Relaxed structures from a DFT study of these cases:
- a single Ir adatom on bare MgO(100)
- a 2-atom Ir cluster on bare MgO(100)
- a 3-atom Ir cluster on bare MgO(100)
- a 4-atom Ir cluster on bare MgO(100)
- a 5-atom Ir cluster on bare MgO(100)
- a 6-atom Ir cluster on bare MgO(100)

They can include metastable forms and reference structures, such as a clean host or a free molecule. Learned potentials proposed many of the starting structures, and made any amorphous part.

A slab (Ir3Mg48O48, net moment 3 μB), relaxed in rev-vdW-DF2 with the first 32 atoms held:
99
Lattice="11.8655 0 0 0 11.8655 0 0 0 22.7" pbc="T T F"
O 1.465 1.476 2
O 4.431 1.476 2
O 7.398 1.476 2
O 10.364 1.476 2
Mg 2.948 2.96 2.04
Mg 5.915 2.96 2.04
Mg 8.881 2.96 2.04
Mg 11.847 2.96 2.04
O 1.465 4.443 2
O 4.431 4.443 2
O 7.398 4.443 2
O 10.364 4.443 2
Mg 2.948 5.926 2.04
Mg 5.915 5.926 2.04
Mg 8.881 5.926 2.04
Mg 11.847 5.926 2.04
O 1.465 7.409 2
O 4.431 7.409 2
O 7.398 7.409 2
O 10.364 7.409 2
Mg 2.948 8.892 2.04
Mg 5.915 8.892 2.04
Mg 8.881 8.892 2.04
Mg 11.847 8.892 2.04
O 1.465 10.376 2
O 4.431 10.376 2
O 7.398 10.376 2
O 10.364 10.376 2
Mg 2.948 11.859 2.04
Mg 5.915 11.859 2.04
Mg 8.881 11.859 2.04
Mg 11.847 11.859 2.04
Mg 1.463 1.476 4.145
Mg 4.429 1.476 4.142
Mg 7.4 1.476 4.142
Mg 10.366 1.476 4.145
O 2.942 2.958 4.141
O 5.915 2.957 4.138
O 8.886 2.958 4.141
O 11.847 2.958 4.145
Mg 1.462 4.438 4.146
Mg 10.367 4.438 4.146
Mg 4.432 7.409 4.145
Mg 7.397 7.409 4.145
Mg 1.462 10.381 4.147
Mg 10.367 10.381 4.147
O 2.942 11.861 4.142
O 5.915 11.862 4.138
O 8.886 11.861 4.142
O 11.847 11.86 4.145
Mg 4.429 4.438 4.154
Mg 7.4 4.438 4.154
O 2.95 5.929 4.16
O 5.915 5.94 4.191
O 8.879 5.93 4.16
O 11.847 5.928 4.154
Mg 1.467 7.409 4.158
Mg 10.362 7.409 4.159
O 2.95 8.889 4.16
O 5.915 8.879 4.191
O 8.879 8.889 4.16
O 11.847 8.89 4.154
Mg 4.429 10.38 4.154
Mg 7.4 10.38 4.154
Mg 2.947 0.007 6.261
Mg 5.915 0.019 6.256
Mg 8.882 0.007 6.261
Mg 11.847 -0.001 6.264
O 1.464 1.476 6.292
O 4.431 1.477 6.285
O 7.398 1.477 6.285
O 10.365 1.476 6.292
Mg 2.947 2.945 6.261
Mg 5.915 2.934 6.257
Mg 8.882 2.945 6.261
Mg 11.847 2.953 6.264
O 1.453 4.43 6.292
O 4.418 4.409 6.263
O 7.411 4.409 6.263
O 10.376 4.43 6.292
Mg 2.902 5.869 6.285
Mg 8.927 5.869 6.285
Mg 11.847 5.924 6.272
O 1.462 7.409 6.309
O 4.35 7.408 6.305
O 7.479 7.408 6.306
O 10.367 7.409 6.309
Mg 2.903 8.949 6.287
Mg 8.926 8.949 6.288
Mg 11.847 8.894 6.272
O 1.453 10.388 6.292
O 4.418 10.411 6.262
O 7.411 10.411 6.262
O 10.376 10.388 6.292
Mg 5.915 5.796 6.355
Mg 5.915 9.024 6.355
Ir 4.664 7.418 8.355
Ir 7.165 7.418 8.356
Ir 5.913 7.411 10.358

A slab (Ir4Mg48O48), relaxed in r2SCAN+rVV10 with the first 32 atoms held:
100
Lattice="11.8655 0 0 0 11.8655 0 0 0 22.7" pbc="T T F"
O 1.465 1.476 2
O 4.431 1.476 2
O 7.398 1.476 2
O 10.364 1.476 2
Mg 2.948 2.96 2.04
Mg 5.915 2.96 2.04
Mg 8.881 2.96 2.04
Mg 11.847 2.96 2.04
O 1.465 4.443 2
O 4.431 4.443 2
O 7.398 4.443 2
O 10.364 4.443 2
Mg 2.948 5.926 2.04
Mg 5.915 5.926 2.04
Mg 8.881 5.926 2.04
Mg 11.847 5.926 2.04
O 1.465 7.409 2
O 4.431 7.409 2
O 7.398 7.409 2
O 10.364 7.409 2
Mg 2.948 8.892 2.04
Mg 5.915 8.892 2.04
Mg 8.881 8.892 2.04
Mg 11.847 8.892 2.04
O 1.465 10.376 2
O 4.431 10.376 2
O 7.398 10.376 2
O 10.364 10.376 2
Mg 2.948 11.859 2.04
Mg 5.915 11.859 2.04
Mg 8.881 11.859 2.04
Mg 11.847 11.859 2.04
Mg 1.465 1.485 4.078
Mg 4.431 1.477 4.134
Mg 7.398 1.475 4.113
Mg 10.364 1.477 4.134
O 2.948 2.932 4.123
O 11.848 2.932 4.124
O 5.92 2.955 4.107
O 8.876 2.955 4.107
Mg 1.465 4.443 4.087
Mg 4.444 4.443 4.107
Mg 7.398 4.443 4.116
Mg 10.351 4.443 4.107
O 5.92 5.931 4.107
O 8.876 5.931 4.107
O 2.947 5.955 4.123
O 11.848 5.954 4.124
Mg 1.465 7.4 4.077
Mg 4.431 7.408 4.134
Mg 7.398 7.411 4.113
Mg 10.364 7.409 4.134
O 5.911 8.897 4.118
O 8.885 8.897 4.118
Mg 4.432 10.376 4.132
Mg 7.398 10.376 4.121
Mg 10.363 10.376 4.133
O 5.911 11.854 4.118
O 8.885 11.854 4.119
O 0.002 0.005 4.157
O 2.928 0.005 4.157
O 0.002 8.88 4.157
O 2.928 8.88 4.157
Mg 1.465 10.376 4.161
O 1.467 4.444 6.02
O 4.438 1.474 6.227
O 7.397 1.474 6.229
O 10.357 1.474 6.226
Mg 5.931 2.956 6.196
Mg 8.863 2.955 6.196
O 4.496 4.443 6.18
O 7.397 4.443 6.23
O 10.297 4.443 6.182
Mg 5.931 5.93 6.196
Mg 8.863 5.93 6.196
O 4.438 7.412 6.227
O 7.397 7.411 6.229
O 10.357 7.412 6.226
Mg 5.925 8.888 6.207
Mg 8.871 8.888 6.207
O 7.398 10.376 6.235
Mg 5.925 11.863 6.207
Mg 8.871 11.863 6.207
Mg 3.02 3.047 6.255
Mg 11.775 3.047 6.256
Mg 3.02 5.838 6.254
Mg 11.775 5.839 6.255
Mg 2.99 8.918 6.268
Mg 11.806 8.917 6.27
O 1.465 10.375 6.257
O 4.446 10.375 6.254
O 10.35 10.375 6.255
Mg 2.99 11.833 6.268
Mg 11.806 11.834 6.269
O 1.467 1.393 6.582
O 1.467 7.49 6.586
Ir 1.464 2.485 8.329
Ir 1.464 6.397 8.33
Ir 0.256 4.441 9.108
Ir 2.632 4.441 9.178

A slab (Ir4Mg48O48, net moment 2 μB), relaxed in r2SCAN+rVV10 with the first 32 atoms held:
100
Lattice="11.8655 0 0 0 11.8655 0 0 0 22.7" pbc="T T F"
O 1.465 1.476 2
O 4.431 1.476 2
O 7.398 1.476 2
O 10.364 1.476 2
Mg 2.948 2.96 2.04
Mg 5.915 2.96 2.04
Mg 8.881 2.96 2.04
Mg 11.847 2.96 2.04
O 1.465 4.443 2
O 4.431 4.443 2
O 7.398 4.443 2
O 10.364 4.443 2
Mg 2.948 5.926 2.04
Mg 5.915 5.926 2.04
Mg 8.881 5.926 2.04
Mg 11.847 5.926 2.04
O 1.465 7.409 2
O 4.431 7.409 2
O 7.398 7.409 2
O 10.364 7.409 2
Mg 2.948 8.892 2.04
Mg 5.915 8.892 2.04
Mg 8.881 8.892 2.04
Mg 11.847 8.892 2.04
O 1.465 10.376 2
O 4.431 10.376 2
O 7.398 10.376 2
O 10.364 10.376 2
Mg 2.948 11.859 2.04
Mg 5.915 11.859 2.04
Mg 8.881 11.859 2.04
Mg 11.847 11.859 2.04
Mg 1.466 1.476 4.114
Mg 4.43 1.476 4.13
Mg 7.4 1.476 4.13
Mg 10.362 1.476 4.114
O 2.943 2.956 4.133
O 5.915 2.959 4.122
O 8.885 2.957 4.131
Mg 4.435 4.447 4.119
Mg 7.394 4.448 4.119
Mg 1.47 4.451 4.119
Mg 10.358 4.451 4.119
O 2.954 5.928 4.112
O 5.914 5.927 4.115
O 8.875 5.929 4.112
O 11.847 5.928 4.109
Mg 1.468 7.409 4.112
Mg 4.434 7.409 4.116
Mg 7.395 7.409 4.116
Mg 10.361 7.409 4.112
O 2.954 8.89 4.112
O 5.915 8.891 4.115
O 8.875 8.89 4.112
O 11.848 8.89 4.109
Mg 1.471 10.367 4.119
Mg 4.436 10.371 4.118
Mg 7.394 10.371 4.119
Mg 10.358 10.367 4.119
O 2.943 11.862 4.132
O 5.915 11.859 4.123
O 8.885 11.862 4.132
O 11.848 0.005 4.156
O 11.848 2.948 4.157
O 4.431 1.476 6.244
O 7.398 1.477 6.245
Mg 2.995 3.018 6.234
Mg 5.915 2.96 6.213
Mg 8.834 3.018 6.233
O 1.478 4.478 6.204
O 4.442 4.455 6.234
O 7.387 4.456 6.233
O 10.349 4.48 6.203
Mg 2.95 5.941 6.201
Mg 5.914 5.932 6.205
Mg 8.878 5.942 6.201
Mg 11.847 5.956 6.197
O 1.466 7.409 6.225
O 4.432 7.409 6.232
O 7.397 7.409 6.232
O 10.363 7.409 6.225
Mg 2.951 8.877 6.201
Mg 5.915 8.887 6.205
Mg 8.878 8.877 6.201
Mg 11.847 8.862 6.196
O 1.479 10.34 6.205
O 10.351 10.339 6.203
O 4.442 10.363 6.234
O 7.388 10.363 6.234
Mg 2.996 11.8 6.231
Mg 8.836 11.801 6.235
Mg 5.916 11.858 6.213
O 1.528 1.472 6.259
O 10.303 1.476 6.252
Mg 11.844 3.113 6.263
Mg 11.847 11.706 6.26
Ir 1.164 1.485 8.28
Ir 10.653 1.476 8.283
Ir 1.14 1.55 10.579
Ir 10.687 1.541 10.578

A slab (Ir4Mg48O48, net moment 6 μB), relaxed in r2SCAN+rVV10 with the first 32 atoms held:
100
Lattice="11.8655 0 0 0 11.8655 0 0 0 22.7" pbc="T T F"
O 1.465 1.476 2
O 4.431 1.476 2
O 7.398 1.476 2
O 10.364 1.476 2
Mg 2.948 2.96 2.04
Mg 5.915 2.96 2.04
Mg 8.881 2.96 2.04
Mg 11.847 2.96 2.04
O 1.465 4.443 2
O 4.431 4.443 2
O 7.398 4.443 2
O 10.364 4.443 2
Mg 2.948 5.926 2.04
Mg 5.915 5.926 2.04
Mg 8.881 5.926 2.04
Mg 11.847 5.926 2.04
O 1.465 7.409 2
O 4.431 7.409 2
O 7.398 7.409 2
O 10.364 7.409 2
Mg 2.948 8.892 2.04
Mg 5.915 8.892 2.04
Mg 8.881 8.892 2.04
Mg 11.847 8.892 2.04
O 1.465 10.376 2
O 4.431 10.376 2
O 7.398 10.376 2
O 10.364 10.376 2
Mg 2.948 11.859 2.04
Mg 5.915 11.859 2.04
Mg 8.881 11.859 2.04
Mg 11.847 11.859 2.04
Mg 1.465 1.474 4.117
Mg 4.428 1.473 4.12
Mg 7.398 1.478 4.129
Mg 10.367 1.473 4.12
O 2.946 2.955 4.114
O 5.918 2.965 4.133
O 8.877 2.965 4.133
O 11.849 2.955 4.113
Mg 1.465 4.44 4.114
Mg 4.425 4.436 4.119
Mg 7.398 4.442 4.109
Mg 10.37 4.436 4.119
O 2.946 5.926 4.112
O 5.923 5.926 4.145
O 8.873 5.926 4.144
O 11.849 5.926 4.112
Mg 1.465 7.412 4.114
Mg 4.425 7.416 4.119
Mg 7.398 7.41 4.109
Mg 10.37 7.416 4.119
O 2.946 8.897 4.114
O 5.918 8.887 4.133
O 8.877 8.887 4.133
O 11.849 8.897 4.114
Mg 1.465 10.378 4.117
Mg 4.428 10.379 4.12
Mg 7.398 10.373 4.129
Mg 10.367 10.379 4.12
O 2.947 11.859 4.117
O 5.914 11.859 4.12
O 8.882 11.859 4.121
O 11.848 11.859 4.117
O 1.465 1.476 6.234
O 4.421 1.467 6.235
O 7.398 1.474 6.235
O 10.375 1.466 6.236
Mg 5.869 2.912 6.243
Mg 8.926 2.912 6.243
Mg 2.937 2.957 6.201
Mg 11.859 2.957 6.201
O 1.465 4.442 6.229
O 4.404 4.431 6.21
O 7.398 4.419 6.234
O 10.392 4.431 6.21
Mg 0.008 5.926 6.197
Mg 2.922 5.926 6.197
Mg 5.78 5.926 6.242
Mg 9.014 5.926 6.241
O 1.465 7.41 6.229
O 4.404 7.421 6.21
O 7.398 7.433 6.234
O 10.391 7.421 6.21
Mg 2.937 8.895 6.201
Mg 5.869 8.94 6.243
Mg 8.927 8.94 6.243
Mg 11.859 8.895 6.201
O 1.465 10.376 6.234
O 4.421 10.385 6.236
O 7.398 10.378 6.235
O 10.375 10.385 6.236
Mg 2.944 11.859 6.204
Mg 5.915 11.859 6.208
Mg 8.88 11.859 6.208
Mg 11.852 11.859 6.204
Ir 7.397 4.683 8.278
Ir 7.396 7.168 8.278
Ir 7.391 4.76 10.577
Ir 7.394 7.094 10.577

A slab (Ir4Mg48O48), relaxed in PBEsol with the first 32 atoms held:
100
Lattice="11.8655 0 0 0 11.8655 0 0 0 22.7" pbc="T T F"
O 1.465 1.476 2
O 4.431 1.476 2
O 7.398 1.476 2
O 10.364 1.476 2
Mg 2.948 2.96 2.04
Mg 5.915 2.96 2.04
Mg 8.881 2.96 2.04
Mg 11.847 2.96 2.04
O 1.465 4.443 2
O 4.431 4.443 2
O 7.398 4.443 2
O 10.364 4.443 2
Mg 2.948 5.926 2.04
Mg 5.915 5.926 2.04
Mg 8.881 5.926 2.04
Mg 11.847 5.926 2.04
O 1.465 7.409 2
O 4.431 7.409 2
O 7.398 7.409 2
O 10.364 7.409 2
Mg 2.948 8.892 2.04
Mg 5.915 8.892 2.04
Mg 8.881 8.892 2.04
Mg 11.847 8.892 2.04
O 1.465 10.376 2
O 4.431 10.376 2
O 7.398 10.376 2
O 10.364 10.376 2
Mg 2.948 11.859 2.04
Mg 5.915 11.859 2.04
Mg 8.881 11.859 2.04
Mg 11.847 11.859 2.04
Mg 1.465 1.486 4.073
Mg 7.398 1.474 4.125
O 2.945 2.93 4.141
O 11.85 2.93 4.142
O 5.92 2.954 4.119
O 8.876 2.955 4.12
Mg 1.465 4.443 4.106
Mg 4.44 4.443 4.124
Mg 7.397 4.443 4.129
Mg 10.355 4.443 4.124
O 5.92 5.931 4.119
O 8.876 5.931 4.12
O 2.945 5.956 4.141
O 11.85 5.955 4.142
Mg 1.465 7.399 4.073
Mg 7.398 7.411 4.125
O 5.91 8.897 4.131
O 8.886 8.897 4.132
Mg 4.43 10.376 4.148
Mg 7.398 10.376 4.135
Mg 10.365 10.376 4.149
O 5.91 11.854 4.132
O 8.886 11.854 4.132
O 0.004 0.007 4.176
O 2.926 0.007 4.176
Mg 4.43 1.478 4.152
Mg 10.366 1.478 4.152
Mg 4.43 7.407 4.152
Mg 10.366 7.408 4.152
O 0.004 8.878 4.176
O 2.926 8.878 4.175
Mg 1.465 10.376 4.183
O 1.466 4.443 6.045
Mg 5.934 2.955 6.219
Mg 8.86 2.954 6.219
O 4.505 4.443 6.209
O 10.288 4.443 6.211
Mg 5.934 5.931 6.219
Mg 8.86 5.931 6.219
Mg 5.926 8.888 6.232
Mg 8.87 8.888 6.232
Mg 5.926 11.863 6.231
Mg 8.87 11.863 6.232
O 4.438 1.474 6.255
O 7.398 1.474 6.258
O 10.357 1.474 6.255
Mg 3.025 3.053 6.307
Mg 11.77 3.054 6.308
O 7.397 4.443 6.257
Mg 3.025 5.832 6.308
Mg 11.77 5.832 6.308
O 4.438 7.412 6.255
O 7.398 7.412 6.258
O 10.357 7.412 6.255
Mg 2.993 8.92 6.306
Mg 11.804 8.919 6.308
O 1.465 10.376 6.282
O 4.448 10.376 6.287
O 7.398 10.376 6.264
O 10.348 10.376 6.288
Mg 2.993 11.832 6.306
Mg 11.804 11.832 6.307
O 1.467 1.359 6.701
O 1.467 7.527 6.702
Ir 1.464 2.492 8.374
Ir 1.464 6.393 8.374
Ir 0.265 4.443 9.135
Ir 2.632 4.443 9.187

A slab (Ir4Mg48O48), relaxed in rev-vdW-DF2 with the first 32 atoms held:
100
Lattice="11.8655 0 0 0 11.8655 0 0 0 22.7" pbc="T T F"
O 1.465 1.476 2
O 4.431 1.476 2
O 7.398 1.476 2
O 10.364 1.476 2
Mg 2.948 2.96 2.04
Mg 5.915 2.96 2.04
Mg 8.881 2.96 2.04
Mg 11.847 2.96 2.04
O 1.465 4.443 2
O 4.431 4.443 2
O 7.398 4.443 2
O 10.364 4.443 2
Mg 2.948 5.926 2.04
Mg 5.915 5.926 2.04
Mg 8.881 5.926 2.04
Mg 11.847 5.926 2.04
O 1.465 7.409 2
O 4.431 7.409 2
O 7.398 7.409 2
O 10.364 7.409 2
Mg 2.948 8.892 2.04
Mg 5.915 8.892 2.04
Mg 8.881 8.892 2.04
Mg 11.847 8.892 2.04
O 1.465 10.376 2
O 4.431 10.376 2
O 7.398 10.376 2
O 10.364 10.376 2
Mg 2.948 11.859 2.04
Mg 5.915 11.859 2.04
Mg 8.881 11.859 2.04
Mg 11.847 11.859 2.04
Mg 1.465 1.486 4.086
Mg 7.398 1.475 4.142
O 5.919 2.955 4.137
O 8.876 2.955 4.137
Mg 1.465 4.443 4.126
Mg 4.438 4.443 4.143
Mg 7.398 4.443 4.146
Mg 10.357 4.443 4.143
O 5.919 5.931 4.137
O 8.876 5.931 4.137
Mg 1.465 7.4 4.087
Mg 7.398 7.411 4.142
O 5.91 8.897 4.149
O 8.885 8.897 4.149
O 5.91 11.854 4.149
O 8.885 11.854 4.149
O 0.003 0.006 4.19
O 2.927 0.006 4.19
Mg 4.43 1.478 4.168
Mg 10.366 1.478 4.169
O 2.945 2.931 4.153
O 11.85 2.931 4.154
O 2.945 5.955 4.154
O 11.85 5.954 4.154
Mg 4.43 7.408 4.169
Mg 10.366 7.408 4.169
O 0.003 8.88 4.19
O 2.927 8.88 4.19
Mg 1.465 10.376 4.2
Mg 4.43 10.376 4.165
Mg 7.398 10.376 4.152
Mg 10.366 10.376 4.166
O 1.466 4.443 6.077
O 4.495 4.443 6.239
O 10.298 4.443 6.24
O 4.437 1.475 6.284
O 7.398 1.474 6.289
O 10.359 1.475 6.284
Mg 3.015 3.045 6.336
Mg 5.93 2.956 6.256
Mg 8.864 2.955 6.256
Mg 11.78 3.045 6.337
O 7.397 4.443 6.288
Mg 3.014 5.841 6.336
Mg 11.78 5.841 6.337
Mg 5.93 5.929 6.256
Mg 8.864 5.93 6.256
O 4.437 7.411 6.284
O 7.398 7.411 6.289
O 10.359 7.411 6.284
Mg 2.989 8.917 6.339
Mg 5.925 8.888 6.27
Mg 8.871 8.888 6.27
Mg 11.807 8.916 6.341
O 1.465 10.375 6.312
O 4.446 10.376 6.317
O 7.398 10.376 6.294
O 10.35 10.376 6.318
Mg 2.989 11.835 6.339
Mg 11.807 11.835 6.341
Mg 5.925 11.863 6.269
Mg 8.871 11.863 6.27
O 1.467 1.384 6.697
O 1.467 7.501 6.696
Ir 1.465 2.486 8.441
Ir 1.465 6.4 8.442
Ir 0.254 4.442 9.229
Ir 2.642 4.443 9.285

A slab (Ir4Mg48O48, net moment 2 μB), relaxed in PBEsol with the first 32 atoms held:
100
Lattice="11.8655 0 0 0 11.8655 0 0 0 22.7" pbc="T T F"
O 1.465 1.476 2
O 4.431 1.476 2
O 7.398 1.476 2
O 10.364 1.476 2
Mg 2.948 2.96 2.04
Mg 5.915 2.96 2.04
Mg 8.881 2.96 2.04
Mg 11.847 2.96 2.04
O 1.465 4.443 2
O 4.431 4.443 2
O 7.398 4.443 2
O 10.364 4.443 2
Mg 2.948 5.926 2.04
Mg 5.915 5.926 2.04
Mg 8.881 5.926 2.04
Mg 11.847 5.926 2.04
O 1.465 7.409 2
O 4.431 7.409 2
O 7.398 7.409 2
O 10.364 7.409 2
Mg 2.948 8.892 2.04
Mg 5.915 8.892 2.04
Mg 8.881 8.892 2.04
Mg 11.847 8.892 2.04
O 1.465 10.376 2
O 4.431 10.376 2
O 7.398 10.376 2
O 10.364 10.376 2
Mg 2.948 11.859 2.04
Mg 5.915 11.859 2.04
Mg 8.881 11.859 2.04
Mg 11.847 11.859 2.04
Mg 1.466 1.476 4.127
Mg 4.429 1.476 4.145
Mg 7.4 1.476 4.145
Mg 10.362 1.476 4.128
O 2.942 2.955 4.148
O 5.915 2.959 4.136
O 8.886 2.956 4.148
Mg 4.435 4.447 4.133
Mg 7.394 4.447 4.133
Mg 1.471 4.451 4.133
Mg 10.358 4.451 4.133
O 2.954 5.928 4.125
O 5.915 5.927 4.129
O 8.875 5.929 4.124
O 11.847 5.928 4.122
Mg 1.468 7.409 4.126
Mg 4.434 7.409 4.13
Mg 7.395 7.409 4.13
Mg 10.361 7.409 4.126
O 2.954 8.89 4.125
O 5.915 8.892 4.129
O 8.875 8.89 4.124
O 11.847 8.89 4.122
Mg 1.471 10.367 4.133
Mg 4.435 10.371 4.133
Mg 7.394 10.372 4.133
Mg 10.358 10.367 4.133
O 2.943 11.863 4.148
O 5.915 11.859 4.136
O 8.886 11.863 4.147
O 11.848 0.006 4.172
O 11.847 2.947 4.172
Mg 5.915 2.96 6.238
O 1.48 4.482 6.231
O 10.348 4.483 6.23
Mg 2.951 5.942 6.226
Mg 5.914 5.932 6.229
Mg 8.877 5.942 6.226
Mg 11.847 5.958 6.221
Mg 2.952 8.876 6.226
Mg 5.915 8.886 6.229
Mg 8.877 8.877 6.226
Mg 11.847 8.861 6.221
O 1.481 10.337 6.232
O 10.349 10.336 6.231
Mg 5.915 11.859 6.238
O 1.526 1.473 6.29
O 4.431 1.476 6.273
O 7.399 1.477 6.274
O 10.303 1.475 6.284
Mg 2.995 3.019 6.264
Mg 8.835 3.019 6.264
Mg 11.845 3.118 6.291
O 4.443 4.456 6.264
O 7.386 4.457 6.263
O 1.466 7.409 6.255
O 4.433 7.409 6.262
O 7.396 7.409 6.262
O 10.363 7.409 6.255
O 4.443 10.362 6.264
O 7.386 10.362 6.264
Mg 11.847 11.702 6.289
Mg 2.996 11.799 6.262
Mg 8.836 11.8 6.265
Ir 1.157 1.484 8.3
Ir 10.667 1.484 8.297
Ir 1.118 1.5 10.593
Ir 10.697 1.501 10.59

A slab (Ir4Mg48O48, net moment 2 μB), relaxed in rev-vdW-DF2 with the first 32 atoms held:
100
Lattice="11.8655 0 0 0 11.8655 0 0 0 22.7" pbc="T T F"
O 1.465 1.476 2
O 4.431 1.476 2
O 7.398 1.476 2
O 10.364 1.476 2
Mg 2.948 2.96 2.04
Mg 5.915 2.96 2.04
Mg 8.881 2.96 2.04
Mg 11.847 2.96 2.04
O 1.465 4.443 2
O 4.431 4.443 2
O 7.398 4.443 2
O 10.364 4.443 2
Mg 2.948 5.926 2.04
Mg 5.915 5.926 2.04
Mg 8.881 5.926 2.04
Mg 11.847 5.926 2.04
O 1.465 7.409 2
O 4.431 7.409 2
O 7.398 7.409 2
O 10.364 7.409 2
Mg 2.948 8.892 2.04
Mg 5.915 8.892 2.04
Mg 8.881 8.892 2.04
Mg 11.847 8.892 2.04
O 1.465 10.376 2
O 4.431 10.376 2
O 7.398 10.376 2
O 10.364 10.376 2
Mg 2.948 11.859 2.04
Mg 5.915 11.859 2.04
Mg 8.881 11.859 2.04
Mg 11.847 11.859 2.04
Mg 1.466 1.476 4.141
Mg 10.363 1.476 4.141
Mg 4.434 4.446 4.149
Mg 7.395 4.446 4.15
O 2.954 5.928 4.141
O 5.915 5.927 4.146
O 8.875 5.928 4.141
O 11.847 5.928 4.138
Mg 1.468 7.409 4.141
Mg 4.434 7.409 4.145
Mg 7.395 7.409 4.145
Mg 10.361 7.409 4.141
O 2.954 8.89 4.141
O 5.915 8.892 4.145
O 8.875 8.89 4.141
O 11.847 8.89 4.138
Mg 4.434 10.372 4.149
Mg 7.395 10.372 4.149
O 11.847 0.006 4.187
Mg 4.429 1.476 4.162
Mg 7.4 1.476 4.162
O 11.847 2.947 4.187
O 2.942 2.955 4.164
O 5.915 2.959 4.153
O 8.887 2.955 4.164
Mg 1.471 4.45 4.15
Mg 10.358 4.45 4.15
Mg 1.471 10.368 4.15
Mg 10.358 10.368 4.15
O 2.942 11.864 4.165
O 5.915 11.859 4.153
O 8.887 11.863 4.164
O 1.515 1.476 6.327
O 4.43 1.476 6.303
O 7.4 1.476 6.303
O 10.314 1.475 6.324
Mg 2.992 3.016 6.302
Mg 5.915 2.96 6.274
Mg 8.837 3.016 6.302
Mg 11.847 3.11 6.323
O 1.479 4.479 6.26
O 4.442 4.456 6.293
O 7.387 4.456 6.294
O 10.35 4.479 6.259
Mg 2.951 5.941 6.261
Mg 5.914 5.932 6.266
Mg 8.878 5.941 6.261
Mg 11.847 5.956 6.256
O 1.466 7.409 6.283
O 4.432 7.409 6.29
O 7.397 7.409 6.29
O 10.363 7.409 6.283
Mg 2.951 8.877 6.261
Mg 5.914 8.887 6.266
Mg 8.878 8.877 6.261
Mg 11.847 8.863 6.256
O 1.479 10.34 6.259
O 10.35 10.34 6.26
O 4.442 10.363 6.293
O 7.387 10.363 6.293
Mg 11.848 11.71 6.323
Mg 2.992 11.803 6.301
Mg 8.837 11.802 6.302
Mg 5.915 11.858 6.274
Ir 1.169 1.476 8.372
Ir 10.659 1.481 8.368
Ir 1.13 1.473 10.679
Ir 10.691 1.491 10.675

A slab (Ir5Mg48O48, net moment 1 μB), relaxed in r2SCAN+rVV10 with the first 32 atoms held:
101
Lattice="11.8655 0 0 0 11.8655 0 0 0 22.7" pbc="T T F"
O 1.465 1.476 2
O 4.431 1.476 2
O 7.398 1.476 2
O 10.364 1.476 2
Mg 2.948 2.96 2.04
Mg 5.915 2.96 2.04
Mg 8.881 2.96 2.04
Mg 11.847 2.96 2.04
O 1.465 4.443 2
O 4.431 4.443 2
O 7.398 4.443 2
O 10.364 4.443 2
Mg 2.948 5.926 2.04
Mg 5.915 5.926 2.04
Mg 8.881 5.926 2.04
Mg 11.847 5.926 2.04
O 1.465 7.409 2
O 4.431 7.409 2
O 7.398 7.409 2
O 10.364 7.409 2
Mg 2.948 8.892 2.04
Mg 5.915 8.892 2.04
Mg 8.881 8.892 2.04
Mg 11.847 8.892 2.04
O 1.465 10.376 2
O 4.431 10.376 2
O 7.398 10.376 2
O 10.364 10.376 2
Mg 2.948 11.859 2.04
Mg 5.915 11.859 2.04
Mg 8.881 11.859 2.04
Mg 11.847 11.859 2.04
O 2.954 0.001 4.104
Mg 1.463 1.476 4.124
Mg 4.427 1.477 4.116
Mg 7.397 1.481 4.117
Mg 10.368 1.474 4.131
O 2.95 2.965 4.116
O 5.915 2.965 4.118
O 8.878 2.957 4.116
O 11.847 2.956 4.114
Mg 1.459 4.436 4.118
Mg 4.43 4.442 4.134
Mg 7.402 4.439 4.122
Mg 10.368 4.441 4.117
O 2.98 5.936 4.135
O 8.871 5.922 4.112
O 11.848 5.915 4.1
Mg 1.467 7.403 4.096
Mg 4.43 7.407 4.056
Mg 7.401 7.406 4.138
Mg 10.368 7.406 4.122
O 2.98 8.874 4.123
O 5.902 8.866 4.149
O 8.886 8.907 4.143
O 11.825 8.906 4.118
Mg 1.449 10.391 4.098
Mg 4.431 10.38 4.119
Mg 7.405 10.378 4.135
Mg 10.366 10.379 4.097
O 8.888 11.848 4.139
O 5.923 11.858 4.112
O 11.821 11.858 4.13
O 5.897 5.946 4.155
O 1.482 7.389 6.093
O 1.449 10.413 6.094
Mg 5.905 0.004 6.196
Mg 8.834 0.05 6.231
O 1.477 1.494 6.229
O 4.433 1.474 6.228
O 7.385 1.488 6.232
O 10.357 1.485 6.23
Mg 2.948 2.948 6.206
Mg 5.91 2.95 6.204
Mg 8.889 2.966 6.204
Mg 11.843 2.962 6.205
O 1.454 4.424 6.221
O 4.431 4.443 6.24
O 7.41 4.431 6.238
O 10.365 4.44 6.226
Mg 2.878 5.87 6.241
Mg 8.904 5.916 6.2
Mg 11.847 5.92 6.215
O 7.4 7.399 6.243
O 10.361 7.388 6.189
Mg 0.053 8.797 6.238
Mg 5.966 8.94 6.243
Mg 2.852 9.001 6.215
O 4.458 10.376 6.194
O 7.4 10.386 6.242
Mg 2.946 11.861 6.214
Mg 0.036 0.038 6.28
Mg 5.972 5.868 6.258
Mg 8.866 8.841 6.255
O 10.273 10.412 6.42
O 4.531 7.359 6.583
Ir 11.027 10.102 8.305
Ir 3.686 7.731 8.373
Ir 3.048 9.93 8.978
Ir 1.599 7.023 9.196
Ir 0.9 9.23 9.449
